Relaxed structures from a DFT study of the asymmetric 46.4° grain boundary (12 -11 5)/(16 -3 -5) (Σ29) in fluorite CoSi2

They can include metastable forms and reference structures, such as a clean host or a free molecule. Learned potentials proposed many of the starting structures, and made any amorphous part.

A form of the boundary (199 Co and 398 Si atoms), relaxed in r2SCAN:
597
Lattice="15.4973 0 -0.0132 3.6464 15.5241 0.0029 -0.0956 3.0572 31.3861" pbc="T T T"
Si 0.928 3.893 -0.002
Si 18.215 11.631 -0.008
Co 12.759 9.779 0.102
Si 4.094 5.861 0.16
Si 5.929 13.608 0.222
Si 7.296 7.819 0.333
Co 15.93 11.732 0.31
Si 5.496 0.047 0.363
Si 8.665 2.058 0.384
Si 11.858 4.048 0.537
Si 10.484 9.827 0.49
Co 3.635 13.687 0.462
Si 13.652 11.845 0.622
Co 3.22 0.136 0.666
Si 16.844 13.8 0.727
Co 6.398 2.111 0.802
Si 15.063 6.031 0.757
Si 0.926 0.226 0.886
Co 9.584 4.115 0.871
Si 2.745 7.994 0.923
Co 12.781 6.105 1.01
Si 4.117 2.214 1.102
Si 5.922 9.987 1.132
Si 7.311 4.17 1.252
Si 10.494 6.168 1.343
Co 15.974 8.084 1.262
Si 9.119 11.976 1.286
Co 3.642 10.059 1.4
Si 12.3 13.963 1.374
Si 11.822 0.412 1.495
Si 13.681 8.178 1.455
Co 6.844 12.032 1.641
Si 15.07 2.404 1.688
Si 16.857 10.165 1.712
Co 9.543 0.497 1.821
Co 10.044 14.011 1.841
Co 12.765 2.461 1.931
Si 2.766 4.341 1.865
Si 4.552 12.115 1.868
Si 5.932 6.317 2.054
Si 7.759 14.096 2.103
Co 15.988 4.477 2.201
Si 9.131 8.338 2.173
Si 7.274 0.568 2.272
Si 10.49 2.543 2.271
Si 12.293 10.377 2.278
Si 13.683 4.512 2.396
Co 3.626 6.416 2.366
Co 6.841 8.401 2.512
Si 15.472 12.303 2.491
Si 18.684 14.253 2.628
Si 16.854 6.536 2.717
Co 10.029 10.414 2.697
Si 2.786 0.697 2.838
Si 4.55 8.481 2.801
Co 13.179 12.428 2.847
Co 16.388 14.37 2.909
Co 0.507 0.782 3.05
Si 5.947 2.653 3.003
Si 7.759 10.467 3.035
Si 9.146 4.683 3.051
Si 12.304 6.691 3.142
Si 13.705 0.902 3.313
Co 3.669 2.766 3.307
Si 10.929 12.463 3.273
Si 14.096 14.488 3.28
Si 15.52 8.674 3.406
Co 6.876 4.706 3.458
Co 10.073 6.744 3.542
Si 1.383 2.866 3.569
Co 13.222 8.783 3.604
Si 3.199 10.609 3.565
Si 4.592 4.828 3.73
Si 7.802 6.784 3.842
Si 6.404 12.558 3.823
Co 16.411 10.72 3.939
Si 9.082 1.068 3.993
Si 10.951 8.803 4.048
Si 9.612 14.553 4.042
Si 12.312 3.031 4.097
Co 4.116 12.655 4.057
Si 14.123 10.867 4.21
Si 17.323 12.801 4.307
Co 7.324 14.633 4.317
Si 15.525 5.012 4.36
Co 10.018 3.096 4.451
Si 3.149 6.955 4.52
Si 5.021 14.7 4.451
Co 6.821 1.105 4.554
Co 13.195 5.101 4.556
Si 6.438 8.978 4.63
Si 4.543 1.226 4.776
Si 14.105 7.12 4.823
Si 7.745 3.16 4.938
Si 10.944 5.15 4.934
Si 9.63 10.924 4.866
Co 4.073 9.033 5.019
Si 12.757 13.025 5.037
Si 15.908 14.974 5.01
Co 16.363 7.148 5.115
Si 15.586 1.31 5.151
Si 17.333 9.176 5.268
Co 7.318 11.005 5.336
Co 13.311 1.502 5.499
Si 3.175 3.339 5.45
Si 4.98 11.085 5.508
Co 13.628 15.143 5.523
Si 6.534 5.274 5.624
Si 9.718 7.212 5.746
Si 12.878 9.262 5.734
Co 10.457 12.979 5.689
Si 8.199 13.067 5.688
Co 0.878 3.385 5.767
Si 10.988 1.664 5.924
Si 14.116 3.625 5.943
Co 4.205 5.418 5.909
Co 7.476 7.32 6.024
Si 5.171 7.415 6.049
Si 11.375 15.101 6.011
Si 16.074 11.346 6.107
Si 1.888 5.392 6.18
Si 3.618 13.047 6.242
Co 10.558 9.339 6.282
Si 8.379 9.317 6.404
Si 6.819 15.267 6.369
Co 13.742 11.512 6.476
Co 16.829 13.392 6.485
Si 9.566 3.651 6.554
Si 17.859 15.335 6.585
Si 12.85 5.811 6.674
Si 11.525 11.321 6.725
Co 4.587 15.113 6.67
Si 6.419 1.68 6.759
Si 14.621 13.655 6.843
Co 14.218 7.698 6.896
Co 4.005 1.801 7.048
Si 1.7 1.811 7.079
Si 5.03 3.784 7.121
Co 10.647 5.604 7.2
Si 3.536 9.133 7.247
Co 7.366 3.789 7.335
Si 16.498 7.763 7.378
Si 14.766 9.809 7.365
Co 8.807 11.497 7.449
Si 6.572 10.672 7.514
Si 13.204 15.908 7.64
Si 12.766 1.532 7.652
Co 14.857 2.464 7.72
Co 4.171 11.243 7.747
Si 8.165 5.998 7.816
Si 6.592 8.255 7.827
Si 11.01 7.732 7.912
Co 12.449 9.491 7.925
Si 10.371 13.535 7.949
Si 8.596 15.513 8.122
Co 10.892 2.692 8.218
Si 4.521 6.626 8.16
Co 16.974 10.046 8.275
Si 17.69 12.283 8.369
Si 16.384 14.573 8.389
Co 10.94 15.758 8.438
Si 2.12 5.625 8.516
Si 14.494 6.268 8.52
Si 13.695 12.475 8.632
Si 4.495 13.549 8.554
Co 6.184 15.752 8.593
Si 3.769 15.939 8.577
Si 7.892 13.091 8.76
Si 11.885 4.799 8.87
Si 9.259 4.041 8.964
Si 15.564 4.17 9.003
Si 6.088 4.649 9.028
Co 2.753 7.789 8.967
Co 14.839 8.519 9.109
Si 3.871 3.201 9.201
Co 14.275 14.665 9.233
Si 11.572 11.247 9.25
Si 7.404 2.4 9.383
Si 13.319 2.85 9.535
Co 9.999 6.132 9.531
Co 6.434 6.798 9.495
Si 5.581 11.33 9.517
Si 9.117 10.312 9.553
Si 3.441 9.959 9.699
Si 15.201 10.685 9.729
Co 11.962 13.588 9.741
Co 18.08 14.163 9.796
Si 11.121 1.349 9.995
Si 1.593 1.895 9.952
Co 9.746 12.394 9.985
Co 6.133 13.414 10.042
Si 13.017 9.349 10.116
Si 5.29 1.095 10.167
Co 2.018 4.127 10.217
Co 13.699 4.993 10.177
Si 6.905 8.938 10.196
Si 12.474 15.846 10.259
Si 10.61 8.124 10.427
Si 16.621 8.535 10.4
Si 4.591 7.746 10.578
Co 9.308 2.551 10.731
Co 5.635 3.231 10.686
Co 13.341 11.583 10.665
Si 18.409 16.187 10.706
Co 17.114 10.776 10.816
Si 16.121 14.903 10.818
Si 6.526 15.453 10.84
Si 8.283 6.845 10.886
Si 14.251 7.176 10.864
Si 10.179 14.525 10.912
Si 2.409 6.376 10.992
Si 11.868 5.984 11.162
Co 5.171 9.898 11.194
Si 13.926 13.694 11.303
Si 4.338 14.162 11.277
Co 12.902 1.594 11.381
Si 6.072 5.481 11.394
Co 8.794 9.064 11.385
Si 7.975 13.27 11.381
Si 9.677 4.732 11.524
Si 15.646 5.054 11.51
Si 17.563 12.888 11.626
Si 11.509 12.393 11.73
Si 3.813 4.213 11.788
Co 12.377 8.112 11.828
Si 5.654 12.069 11.92
Co 4.755 16.402 11.927
Co 8.452 15.447 12.007
Si 7.489 3.368 12.074
Si 13.34 3.775 12.066
Si 9.279 11.193 12.081
Si 15.251 11.589 12.06
Co 16.127 7.232 12.173
Co 12.025 14.602 12.185
Si 1.566 3.052 12.341
Si 3.366 10.772 12.343
Si 11.034 2.531 12.393
Co 4.235 6.403 12.383
Si 12.926 10.276 12.528
Si 6.995 9.89 12.649
Si 5.203 2.114 12.659
Co 7.906 5.546 12.73
Co 15.698 13.733 12.702
Si 8.832 1.268 12.797
Si 16.609 9.459 12.761
Si 14.7 1.715 12.92
Si 10.581 9.033 12.932
Co 11.462 4.705 13.007
Si 4.711 8.589 13.068
Co 3.851 12.898 13.074
Si 14.266 8.141 13.242
Co 7.504 12.041 13.249
Si 6.644 16.355 13.21
Si 8.354 7.744 13.344
Si 16.096 15.914 13.309
Co 15.196 3.876 13.402
Si 10.255 15.484 13.432
Co 11.082 11.185 13.541
Si 2.456 7.314 13.554
Co 3.398 3.025 13.725
Si 11.965 6.863 13.708
Si 13.817 14.632 13.713
Si 4.292 15.056 13.713
Si 6.072 6.443 13.852
Co 14.768 10.297 13.87
Si 7.96 14.208 13.91
Co 7.061 2.138 13.984
Si 15.644 6.028 14.058
Si 17.505 13.786 14.107
Si 9.691 5.601 14.187
Co 2.906 9.481 14.177
Si 11.581 13.362 14.175
Si 3.83 5.196 14.329
Co 14.224 16.812 14.3
Si 13.315 4.754 14.447
Si 5.708 12.933 14.406
Co 6.549 8.614 14.477
Si 7.452 4.319 14.623
Si 15.199 12.466 14.554
Si 9.302 12.069 14.694
Co 17.914 15.954 14.734
Si 1.552 3.914 14.785
Co 10.151 7.777 14.785
Si 11.036 3.466 14.918
Si 3.373 11.622 14.888
Si 12.921 11.205 14.978
Si 5.23 3.026 15.136
Co 13.789 6.914 15.104
Co 6.169 15.093 15.051
Si 7.04 10.784 15.151
Si 14.731 2.617 15.291
Si 16.577 10.349 15.303
Co 9.783 14.24 15.293
Co 2.002 6.083 15.42
Si 10.659 9.934 15.446
Si 8.807 2.174 15.468
Si 2.968 1.758 15.628
Si 4.739 9.518 15.597
Co 13.373 13.383 15.604
Si 16.08 16.824 15.748
Co 5.675 5.198 15.772
Si 14.309 9.064 15.779
Si 8.389 8.648 15.929
Si 10.241 16.407 15.908
Co 17.046 12.498 15.955
Co 9.265 4.341 16.083
Si 2.471 8.232 16.073
Si 4.318 15.964 16.085
Si 12.008 7.797 16.225
Si 13.818 15.556 16.24
Co 12.88 3.489 16.324
Co 5.259 11.667 16.272
Si 6.127 7.376 16.398
Si 15.675 6.959 16.487
Si 8.012 15.116 16.458
Co 1.134 2.627 16.642
Co 8.897 10.805 16.59
Si 17.496 14.667 16.591
Si 9.746 6.512 16.682
Si 3.849 6.116 16.822
Si 11.596 14.262 16.753
Co 12.499 9.967 16.898
Si 5.733 13.828 16.928
Si 13.34 5.648 16.969
Si 15.218 13.385 17.046
Co 4.824 1.769 17.076
Si 7.467 5.219 17.201
Co 16.142 9.1 17.199
Si 9.357 12.98 17.189
Si 1.543 4.796 17.269
Si 3.404 12.553 17.318
Co 11.988 16.443 17.392
Si 11.088 4.373 17.465
Co 4.28 8.285 17.506
Si 12.976 12.139 17.524
Si 14.756 3.525 17.663
Si 5.231 3.95 17.663
Si 7.083 11.718 17.667
Co 15.65 15.556 17.651
Co 7.966 7.396 17.835
Si 16.592 11.267 17.822
Si 8.793 3.098 17.944
Si 10.694 10.838 18.032
Co 3.852 14.705 17.973
Si 2.952 2.667 18.067
Co 11.544 6.54 18.127
Si 4.782 10.44 18.133
Si 12.405 2.226 18.166
Co 15.197 5.684 18.302
Si 14.337 9.992 18.307
Si 8.467 9.548 18.444
Co 7.587 13.877 18.369
Si 4.348 16.867 18.456
Si 2.439 9.123 18.614
Co 11.142 13.035 18.646
Si 10.216 17.314 18.579
Co 3.35 4.849 18.674
Si 12.053 8.692 18.727
Si 13.845 16.467 18.717
Si 6.122 8.306 18.848
Si 15.682 7.81 19.032
Co 14.814 12.179 18.993
Si 17.482 15.53 19.035
Si 8.014 16.051 18.982
Co 7.023 3.979 19.191
Co 2.921 11.349 19.203
Si 3.797 6.992 19.316
Si 9.769 7.388 19.295
Si 5.709 14.806 19.31
Si 11.559 15.214 19.302
Co 14.293 2.179 19.449
Co 10.596 3.134 19.369
Si 13.394 6.512 19.456
Co 6.671 10.469 19.548
Si 7.539 6.188 19.646
Si 15.235 14.368 19.587
Si 1.485 5.694 19.75
Si 3.402 13.528 19.866
Si 9.371 13.849 19.851
Si 11.073 5.312 19.995
Co 10.254 9.518 19.991
Si 12.976 13.1 19.982
Co 6.146 16.987 19.995
Si 14.71 4.419 20.099
Si 5.122 4.887 20.072
Co 13.877 8.684 20.182
Si 7.18 12.597 20.214
Si 16.639 12.206 20.384
Si 12.522 3.128 20.536
Si 8.869 4.057 20.464
Si 4.797 11.405 20.512
Si 10.765 11.737 20.49
Si 2.927 3.678 20.557
Co 1.934 7.806 20.56
Co 9.74 16.031 20.645
Si 0.639 2.394 20.669
Co 5.707 6.998 20.711
Co 13.413 15.35 20.69
Si 14.457 10.836 20.798
Si 8.438 10.458 20.949
Si 2.427 10.047 20.975
Si 6.574 2.735 21.117
Si 12.143 9.643 21.18
Co 5.349 13.588 21.199
Co 17.03 14.454 21.158
Si 13.758 17.486 21.208
Co 12.916 5.167 21.334
Si 6.031 9.232 21.259
Co 9.302 6.187 21.391
Si 17.455 16.686 21.424
Si 7.928 17.232 21.381
Co 0.968 4.418 21.58
Co 7.086 4.993 21.635
Si 3.847 7.896 21.647
Si 15.607 8.622 21.677
Si 9.931 8.27 21.823
Co 9.049 12.45 21.845
Si 5.729 15.732 21.841
Si 13.467 7.251 21.859
Co 12.615 11.783 21.881
Si 11.644 16.181 21.993
Co 4.773 3.916 22.142
Si 7.476 7.335 22.126
Si 15.177 15.38 22.175
Co 4.209 10.062 22.267
Si 12.96 13.932 22.348
Co 16.295 10.793 22.409
Si 3.484 14.412 22.373
Si 9.789 14.541 22.412
Si 7.163 13.783 22.506
Si 11.156 5.491 22.616
Si 5.353 6.107 22.743
Si 15.279 2.642 22.798
Co 12.864 2.829 22.782
Si 14.553 5.033 22.822
Co 8.108 2.823 22.938
Si 4.554 12.313 22.855
Si 16.928 12.957 22.86
Si 2.665 4.008 22.987
Si 1.358 6.299 23.007
Co 2.074 8.536 23.1
Si 14.527 11.955 23.216
Co 8.156 15.889 23.158
Si 10.453 3.069 23.253
Si 8.677 5.046 23.426
Co 6.599 9.09 23.451
Si 12.456 10.327 23.549
Si 8.038 10.849 23.463
Co 14.877 7.338 23.629
Si 10.883 12.583 23.56
Si 5.845 2.674 23.736
Co 4.191 16.118 23.656
Si 6.282 17.05 23.724
Co 10.241 7.085 23.927
Si 12.476 7.909 23.862
Si 4.282 8.772 24.011
Si 2.55 10.818 23.998
Co 11.682 14.792 24.04
Si 15.512 9.448 24.129
Co 8.401 12.977 24.176
Si 14.018 14.797 24.255
Co 15.044 16.781 24.328
Si 17.348 16.771 24.296
Si 4.427 4.927 24.533
Co 4.83 10.883 24.48
Si 12.629 16.901 24.617
Co 14.461 3.469 24.706
Si 7.523 7.261 24.65
Si 6.198 12.77 24.702
Si 1.189 3.246 24.791
Si 9.482 14.93 24.822
Co 2.219 5.189 24.891
Co 5.306 7.07 24.9
Si 12.229 3.314 25.007
Si 10.669 9.264 24.971
Si 15.43 5.534 25.133
Co 8.49 9.242 25.094
Si 17.16 13.189 25.195
Si 2.974 7.236 25.269
Si 13.877 11.166 25.326
Si 7.673 3.48 25.365
Co 11.573 11.261 25.352
Si 4.932 14.956 25.433
Co 14.843 13.163 25.466
Si 8.06 16.917 25.452
Si 6.17 9.319 25.642
Si 9.33 11.369 25.629
Co 18.17 15.197 25.609
Si 10.849 5.515 25.687
Co 8.591 5.603 25.687
Si 12.514 13.308 25.752
Co 5.42 3.438 25.853
Si 14.068 7.496 25.868
Si 15.874 15.242 25.926
Co 5.737 17.08 25.877
Co 11.73 7.576 26.04
Si 1.715 9.405 26.108
Si 3.462 17.271 26.225
Si 6.291 5.557 26.338
Co 2.685 11.433 26.261
Si 3.14 3.607 26.366
Co 14.975 9.548 26.357
Si 8.104 13.431 26.441
Si 11.303 15.422 26.438
Si 9.418 7.657 26.51
Si 4.943 11.462 26.553
Si 14.505 17.355 26.6
Si 12.61 9.604 26.746
Co 5.853 13.48 26.819
Co 12.227 17.477 26.822
Si 14.027 3.881 26.925
Si 15.9 11.626 26.856
Co 9.03 15.485 26.925
Si 3.523 13.569 27.016
Co 11.724 3.948 27.058
Si 1.725 5.78 27.069
Si 4.925 7.714 27.165
Si 9.436 4.029 27.334
Co 14.932 5.926 27.319
Si 8.097 9.779 27.328
Si 6.736 15.55 27.279
Co 2.637 7.861 27.437
Si 9.966 17.513 27.383
Si 11.246 11.797 27.533
Si 12.645 6.024 27.553
Si 14.456 13.753 27.645
Si 15.849 7.972 27.811
Co 5.826 9.798 27.772
Co 8.975 11.837 27.833
Si 17.665 15.715 27.807
Co 12.172 13.876 27.918
Si 3.528 9.907 27.97
Si 4.952 4.094 28.096
Si 8.119 6.118 28.103
Co 15.379 15.815 28.069
Si 5.343 17.679 28.063
Si 6.744 11.89 28.234
Si 11.289 8.114 28.34
Si 9.902 13.898 28.325
Co 18.541 17.799 28.326
Si 13.101 15.928 28.373
Co 2.66 4.211 28.467
Co 5.869 6.153 28.528
Si 16.262 17.884 28.538
Si 14.499 10.1 28.575
Si 0.364 4.328 28.748
Co 9.019 8.167 28.679
Si 2.195 12.045 28.659
Si 3.576 6.278 28.885
Co 12.207 10.181 28.864
Co 15.423 12.165 29.01
Si 5.365 14.069 28.98
Si 6.755 8.205 29.098
Si 8.558 16.039 29.105
Si 11.775 18.013 29.104
Si 9.917 10.243 29.202
Co 3.06 14.104 29.175
Si 11.289 4.485 29.273
Si 13.116 12.264 29.321
Co 6.283 16.12 29.445
Co 9.004 4.57 29.535
Si 14.496 6.466 29.507
Si 16.282 14.241 29.511
Co 9.505 18.085 29.554
Co 12.204 6.55 29.734
Si 2.191 8.416 29.664
Si 3.978 16.178 29.687
Si 5.368 10.403 29.921
Si 7.226 18.169 29.88
Si 6.748 4.618 30.002
Co 15.407 8.522 29.976
Si 8.554 12.413 30.033
Si 9.929 6.605 30.09
Co 3.074 10.498 30.113
Si 11.737 14.411 30.124
Si 13.126 8.594 30.243
Si 14.931 16.367 30.273
Co 6.267 12.477 30.365
Si 16.303 10.587 30.453
Co 9.464 14.467 30.505
Si 18.122 18.355 30.49
Si 2.204 4.781 30.649
Si 3.985 12.551 30.619
Co 12.65 16.471 30.574
Co 15.828 18.445 30.709
Si 5.396 6.736 30.754
Si 7.19 14.533 30.839
Co 15.413 4.895 30.914
Si 8.564 8.754 30.886
Si 11.752 10.763 31.043
Si 10.383 16.523 30.992
Si 13.552 18.534 31.013
Co 3.118 6.849 31.066
Si 13.119 4.973 31.153
Si 14.954 12.72 31.216
Co 6.289 8.803 31.274
Co 9.476 10.819 31.376
